Relaxed structures: I41/amd Sn(110) on C2/m Ni3Sn4(20-1)

6 cells of Sn(110) on 3 of Ni3Sn4(20-1), with [1-15] along [132]; the film is strained by +3.9% and +1.7% in the plane and −1.9% along its normal. The learned potential PET-MAD placed the film on the substrate, for up to three pairs of terminations. DFT then relaxed up to 6 Å on each side of the interface, with the rest of the substrate held and the rest of the film rigid, and the same atoms of each slab alone.

The interface (Ni27Sn72), relaxed in r2SCAN+rVV10:
99
Lattice="6.0609 6.8793 0 -6.0609 6.8793 0 0 0 38.4" pbc="T T F"
Sn -2.025 2.363 7.435
Sn 2.016 2.363 7.435
Sn -0.005 9.242 7.435
Sn -4.042 4.742 7.651
Sn -0.002 4.742 7.651
Sn 4.039 4.742 7.651
Sn -2.023 6.811 9.008
Sn 2.017 6.811 9.008
Sn -0.003 13.69 9.008
Ni -2.019 4.158 9.415
Ni 2.021 4.158 9.415
Ni 0.001 11.037 9.415
Ni -4.04 8.269 9.772
Ni 0 8.269 9.772
Ni 4.041 8.269 9.772
Ni -4.04 5.6 10.267
Ni 0.001 5.6 10.267
Ni 4.041 5.6 10.267
Sn 0.001 2.888 10.4
Sn -2.02 9.768 10.4
Sn 2.021 9.768 10.4
Sn -2.02 5.071 11.861
Sn 2.021 5.071 11.861
Sn 0 11.951 11.861
Sn -4.041 7.398 12.13
Sn -0.001 7.398 12.13
Sn 4.04 7.398 12.13
Sn 0 2.696 13.436
Sn -2.02 9.575 13.436
Sn 2.02 9.575 13.436
Ni -2.02 6.855 13.769
Ni 2.02 6.855 13.769
Ni 0 13.734 13.769
Ni -2.02 4.15 14.185
Ni 2.02 4.15 14.185
Ni 0 11.029 14.185
Ni -4.045 8.304 14.579
Ni 0.002 8.303 14.579
Ni 4.042 8.301 14.575
Sn -4.04 5.598 14.946
Sn 4.042 5.6 14.931
Sn -0.003 5.596 14.952
Sn -0.005 0.914 16.247
Sn -2.02 7.792 16.234
Sn 2.029 7.786 16.242
Sn -2.029 3.222 16.529
Sn 2.022 3.23 16.51
Sn 0.008 10.102 16.508
Sn -4.028 5.408 17.879
Sn -0.008 5.405 17.909
Sn 4.048 5.411 17.865
Ni -0.006 2.704 18.132
Ni -2.012 9.574 18.133
Ni 2.019 9.564 18.147
Ni -0.002 0.005 18.606
Ni -2.018 6.885 18.58
Ni 2.024 6.876 18.595
Ni 2 4.157 19.012
Ni 0.02 11.038 19.003
Ni -2.006 4.162 19.087
Sn -4.04 8.348 19.31
Sn 0.005 8.323 19.322
Sn 4.045 8.32 19.356
Sn -2.015 10.545 20.608
Sn 0.013 3.524 20.731
Sn 2.052 10.442 20.712
Sn 2.14 5.978 20.934
Sn -2.111 6.081 20.946
Sn 0.12 12.816 20.955
Sn 0.524 8.5 22.454
Sn 0.985 1.481 22.865
Sn 4.16 6.884 22.985
Sn 0.086 5.549 23.096
Sn -2.211 9.28 23.207
Sn -2.994 4.601 23.448
Sn -1.761 2.38 25.006
Sn 4.141 4.723 25.014
Sn 1.121 3.568 25.118
Sn -4.962 5.968 25.121
Sn -1.91 7.008 25.174
Sn 1.361 8.287 25.268
Sn -0.75 4.996 27.102
Sn 2.281 6.142 27.102
Sn 5.311 7.289 27.102
Sn -3.78 8.435 27.102
Sn -0.749 9.582 27.102
Sn 2.281 10.728 27.102
Sn -0.401 2.84 29.232
Sn 2.63 3.987 29.232
Sn -3.431 6.28 29.232
Sn -0.401 7.426 29.232
Sn 2.63 8.573 29.232
Sn -0.401 12.013 29.232
Sn 0.621 0.745 31.083
Sn -2.409 4.184 31.083
Sn 0.621 5.331 31.083
Sn 3.652 6.478 31.083
Sn -2.409 8.771 31.083
Sn 0.621 9.917 31.083

The strained slab of I41/amd Sn(110) alone (Sn36), relaxed in r2SCAN+rVV10:
36
Lattice="6.0609 6.8793 0 -6.0609 6.8793 0 0 0 23.04" pbc="T T F"
Sn -3.175 6.714 6.448
Sn -0.144 7.859 6.432
Sn 2.888 9.007 6.441
Sn -0.149 3.284 6.452
Sn 2.883 4.431 6.472
Sn -0.148 12.453 6.462
Sn 0.768 1.078 8.284
Sn -2.27 4.51 8.285
Sn 0.756 5.67 8.293
Sn 3.794 6.816 8.296
Sn -2.258 9.089 8.28
Sn 0.767 10.233 8.276
Sn -1.863 2.488 10.543
Sn 1.167 3.63 10.538
Sn 4.198 4.781 10.542
Sn -4.891 5.928 10.539
Sn -1.859 7.073 10.542
Sn 1.166 8.216 10.538
Sn -0.794 4.958 12.515
Sn 2.236 6.105 12.515
Sn 5.266 7.251 12.515
Sn -3.825 8.398 12.515
Sn -0.795 9.544 12.515
Sn 2.236 10.691 12.515
Sn -0.446 2.803 14.645
Sn 2.585 3.95 14.645
Sn -3.476 6.243 14.645
Sn -0.446 7.389 14.645
Sn 2.585 8.536 14.645
Sn -0.446 11.975 14.645
Sn 0.576 0.708 16.497
Sn -2.454 4.147 16.497
Sn 0.576 5.294 16.497
Sn 3.607 6.44 16.497
Sn -2.454 8.733 16.497
Sn 0.576 9.88 16.497

The interface (Ni27Sn72), relaxed in r2SCAN+rVV10:
99
Lattice="6.0609 6.8793 0 -6.0609 6.8793 0 0 0 38.4" pbc="T T F"
Sn 0.001 4.444 7.17
Sn -2.019 11.323 7.17
Sn 2.022 11.323 7.17
Sn -2.02 6.759 8.387
Sn 2.02 6.759 8.387
Sn 0 13.638 8.387
Ni -2.019 4.13 8.819
Ni 2.021 4.13 8.819
Ni 0.001 11.009 8.819
Ni -4.04 8.264 9.098
Ni 0.001 8.264 9.098
Ni 4.042 8.264 9.098
Ni -4.04 5.607 9.638
Ni 0.001 5.607 9.638
Ni 4.041 5.607 9.638
Sn 0.001 2.829 9.774
Sn -2.019 9.708 9.774
Sn 2.021 9.708 9.774
Sn -2.02 5.059 11.222
Sn 2.021 5.059 11.222
Sn 0.001 11.938 11.222
Sn -4.041 7.389 11.471
Sn 0 7.389 11.471
Sn 4.04 7.389 11.471
Sn 0 2.696 12.789
Sn -2.02 9.575 12.789
Sn 2.02 9.575 12.789
Ni -2.02 6.855 13.122
Ni 2.02 6.855 13.122
Ni 0 13.734 13.122
Ni -2.02 4.15 13.539
Ni 2.02 4.15 13.539
Ni 0 11.029 13.539
Ni -4.041 8.324 13.955
Ni 0 8.324 13.955
Ni 4.041 8.324 13.955
Sn -4.041 5.603 14.288
Sn 0 5.603 14.288
Sn 4.041 5.603 14.288
Sn -0.01 0.909 15.613
Sn -2.019 7.8 15.587
Sn 2.022 7.787 15.619
Sn -2.03 3.236 15.885
Sn 2.011 3.22 15.882
Sn 0.004 10.111 15.883
Sn 0.012 5.418 17.23
Sn 4.021 5.418 17.232
Sn -4.051 5.45 17.248
Ni -0.026 2.676 17.539
Ni -2.026 9.551 17.522
Ni 2.024 9.562 17.523
Ni -2.012 6.891 17.926
Ni 2.024 6.873 18.005
Ni 6.027 6.869 17.986
Ni -2.026 4.211 18.333
Ni 2.025 4.161 18.33
Ni -0.014 11.075 18.309
Sn -4.061 8.336 18.713
Sn 0.001 8.347 18.727
Sn 4.031 8.338 18.771
Sn 2.005 10.576 19.996
Sn 0.03 3.621 20.054
Sn -2.072 10.475 20.058
Sn -1.735 5.991 20.301
Sn 2.027 5.898 20.358
Sn -0.192 12.754 20.393
Sn -4.008 7.513 21.529
Sn -0.197 8.635 21.769
Sn 4.184 8.764 21.755
Sn -2.852 4.422 22.924
Sn 2.377 6.97 23.215
Sn -2.817 9.828 23.238
Sn 0.274 11.206 23.404
Sn -0.55 6.172 23.566
Sn 0.31 1.861 23.7
Sn 3.746 5.29 25.306
Sn 0.904 8.91 25.388
Sn -2.219 3.073 25.519
Sn 0.832 4.257 25.476
Sn -5.244 6.521 25.488
Sn -2.189 7.783 25.459
Sn 1.821 2.109 27.431
Sn -1.209 5.548 27.431
Sn 1.821 6.695 27.431
Sn 4.852 7.841 27.431
Sn -1.209 10.135 27.431
Sn 1.821 11.281 27.431
Sn -0.86 3.393 29.561
Sn 2.17 4.54 29.561
Sn -3.891 6.833 29.561
Sn -0.86 7.979 29.561
Sn 2.17 9.126 29.561
Sn -0.86 12.565 29.561
Sn 0.162 1.298 31.413
Sn -2.869 4.737 31.413
Sn 0.162 5.884 31.413
Sn 3.192 7.03 31.413
Sn -2.869 9.323 31.413
Sn 0.162 10.47 31.413

The interface (Ni27Sn72), relaxed in r2SCAN+rVV10:
99
Lattice="6.0609 6.8793 0 -6.0609 6.8793 0 0 0 38.4" pbc="T T F"
Sn -2.022 3.965 7.291
Sn 2.018 3.965 7.291
Sn -0.002 10.845 7.291
Ni -4.042 8.301 7.833
Ni -0.002 8.301 7.833
Ni 4.039 8.301 7.833
Ni -4.043 5.493 7.946
Ni -0.002 5.493 7.946
Ni 4.038 5.493 7.946
Sn -0.001 0.121 8.415
Sn -2.022 7 8.415
Sn 2.019 7 8.415
Ni -0.002 2.889 8.472
Ni -2.023 9.768 8.472
Ni 2.018 9.768 8.472
Sn -2.022 2.338 10.116
Sn 2.019 2.338 10.116
Sn -0.002 9.218 10.116
Sn -4.041 4.696 10.322
Sn -0.001 4.696 10.322
Sn 4.04 4.696 10.322
Sn -2.021 6.846 11.56
Sn 2.02 6.846 11.56
Sn -0.001 13.726 11.56
Ni -2.02 4.125 11.979
Ni 2.02 4.125 11.979
Ni 0 11.004 11.979
Ni -4.041 8.3 12.396
Ni 0 8.3 12.396
Ni 4.041 8.3 12.396
Ni -4.041 5.595 12.812
Ni 0 5.595 12.812
Ni 4.041 5.595 12.812
Sn 0 2.874 13.145
Sn -2.02 9.753 13.145
Sn 2.02 9.753 13.145
Sn -2.027 5.095 14.437
Sn 2.021 5.081 14.434
Sn 0.001 11.959 14.439
Sn -4.048 7.373 14.733
Sn 4.037 7.386 14.735
Sn -0.012 7.382 14.753
Sn -0.015 2.683 16.07
Sn -2.016 9.543 16.081
Sn 2.008 9.556 16.089
Ni 2.011 6.846 16.35
Ni -2.035 6.854 16.386
Ni -0.002 13.714 16.355
Ni 2.013 4.15 16.777
Ni -2.045 4.173 16.781
Ni 0.007 11.027 16.804
Ni -4.054 8.317 17.206
Ni 4.014 8.316 17.246
Ni 0.009 8.322 17.275
Sn 4.038 5.605 17.499
Sn -4.051 5.615 17.597
Sn -0.004 5.589 17.566
Sn -0.026 0.94 18.839
Sn 2.007 7.696 18.907
Sn -1.964 7.709 18.966
Sn 2.187 3.191 19.114
Sn -1.962 3.291 19.1
Sn -0.094 10.21 19.181
Sn -3.551 6.017 20.911
Sn 2.454 5.552 20.997
Sn -0.646 12.811 20.987
Sn -0.038 3.788 21.263
Sn 2.268 9.661 21.372
Sn -0.725 8.693 21.746
Sn 1.189 1.385 22.552
Sn 4.185 7.964 23.117
Sn -1.706 5.606 23.238
Sn 1.104 6.821 23.32
Sn -2.706 10.276 23.307
Sn 0.512 11.288 23.366
Sn -1.932 3.344 25.176
Sn 1.068 4.489 25.248
Sn 4.191 5.724 25.194
Sn -4.918 6.824 25.214
Sn -1.919 8.004 25.193
Sn 1.109 9.081 25.305
Sn -0.672 1.432 27.225
Sn -3.703 4.872 27.225
Sn -0.672 6.018 27.225
Sn 2.358 7.165 27.225
Sn -3.703 9.458 27.225
Sn -0.672 10.605 27.225
Sn -0.324 3.863 29.355
Sn 2.707 5.01 29.355
Sn -3.354 7.303 29.355
Sn -0.324 8.449 29.355
Sn 2.707 9.596 29.355
Sn -0.324 13.036 29.355
Sn 0.698 1.768 31.207
Sn -2.332 5.207 31.207
Sn 0.698 6.354 31.207
Sn 3.729 7.5 31.207
Sn -2.332 9.793 31.207
Sn 0.698 10.94 31.207
